Relaxed structures: P63/mmc Sr(0001) on P63/mmc La(0001)

7 cells of Sr(0001) on 9 of La(0001), with [1-540] along [11-20]; the film is strained by −0.5% and −0.5% in the plane and +0.1% along its normal. The learned potential PET-MAD placed the film on the substrate, for up to three pairs of terminations. DFT then relaxed up to 6 Å on each side of the interface, with the rest of the substrate held and the rest of the film rigid, and the same atoms of each slab alone.

The interface (La36Sr28), relaxed in r2SCAN+rVV10:
64
Lattice="11.2508 0 0 -5.6254 9.7435 0 0 0 35.84" pbc="T T F"
La 0.004 2.159 6.721
La 3.754 2.159 6.721
La 7.505 2.159 6.721
La -1.871 5.407 6.721
La 1.879 5.407 6.721
La 5.629 5.407 6.721
La -3.746 8.655 6.721
La 0.004 8.655 6.721
La 3.754 8.655 6.721
La -1.863 3.236 9.49
La 1.887 3.236 9.49
La 5.638 3.236 9.49
La -3.738 6.484 9.49
La 0.012 6.484 9.49
La 3.762 6.484 9.49
La -5.613 9.732 9.49
La -1.863 9.732 9.49
La 1.887 9.732 9.49
La 9.38 1.064 12.455
La 5.495 1.165 12.523
La 3.737 4.342 12.505
La -1.853 7.646 12.537
La 1.762 1.022 12.609
La 7.602 4.286 12.588
La 0.058 4.405 12.572
La 5.634 7.451 12.598
La 1.854 7.659 12.573
La 7.42 0.265 15.352
La -1.507 3.046 15.394
La 5.772 3.533 15.416
La 3.6 6.466 15.425
La 5.422 9.514 15.438
La 3.755 0.027 15.497
La 2.053 3.134 15.464
La -3.554 6.426 15.452
La 0.054 6.496 15.486
Sr 0.823 0.898 18.889
Sr 4.831 2.202 18.891
Sr 8.795 3.66 18.882
Sr 1.615 5.015 18.934
Sr 5.631 6.414 18.878
Sr 2.467 9.165 18.887
Sr -1.597 7.811 18.969
Sr 9.649 1.325 22.478
Sr 2.426 2.698 22.488
Sr 6.439 4.104 22.472
Sr -0.798 5.486 22.5
Sr 3.22 6.885 22.492
Sr -4.015 8.279 22.483
Sr 0.024 9.67 22.492
Sr 0.842 0.854 26.058
Sr 4.86 2.246 26.058
Sr 8.878 3.638 26.058
Sr 1.645 5.03 26.058
Sr 5.664 6.422 26.058
Sr -1.569 7.814 26.058
Sr 2.449 9.206 26.058
Sr 9.687 1.317 29.513
Sr 2.454 2.709 29.513
Sr 6.472 4.101 29.513
Sr -0.76 5.493 29.513
Sr 3.258 6.885 29.513
Sr -3.975 8.276 29.513
Sr 0.043 9.668 29.513

The strained slab of P63/mmc Sr(0001) alone (Sr28), relaxed in r2SCAN+rVV10:
28
Lattice="11.2508 0 0 -5.6254 9.7435 0 0 0 24" pbc="T T F"
Sr 0.85 0.873 6.786
Sr 4.868 2.264 6.786
Sr 8.886 3.656 6.786
Sr 1.654 5.048 6.786
Sr 5.672 6.44 6.786
Sr -1.561 7.832 6.786
Sr 2.457 9.224 6.786
Sr 9.683 1.321 10.241
Sr 2.45 2.713 10.241
Sr 6.468 4.105 10.241
Sr -0.764 5.497 10.241
Sr 3.254 6.889 10.241
Sr -3.979 8.281 10.241
Sr 0.039 9.673 10.241
Sr 0.841 0.869 13.759
Sr 4.859 2.261 13.759
Sr 8.878 3.653 13.759
Sr 1.645 5.045 13.759
Sr 5.663 6.437 13.759
Sr -1.57 7.829 13.759
Sr 2.448 9.221 13.759
Sr 9.686 1.332 17.214
Sr 2.454 2.724 17.214
Sr 6.472 4.116 17.214
Sr -0.761 5.508 17.214
Sr 3.257 6.9 17.214
Sr -3.975 8.291 17.214
Sr 0.043 9.684 17.214
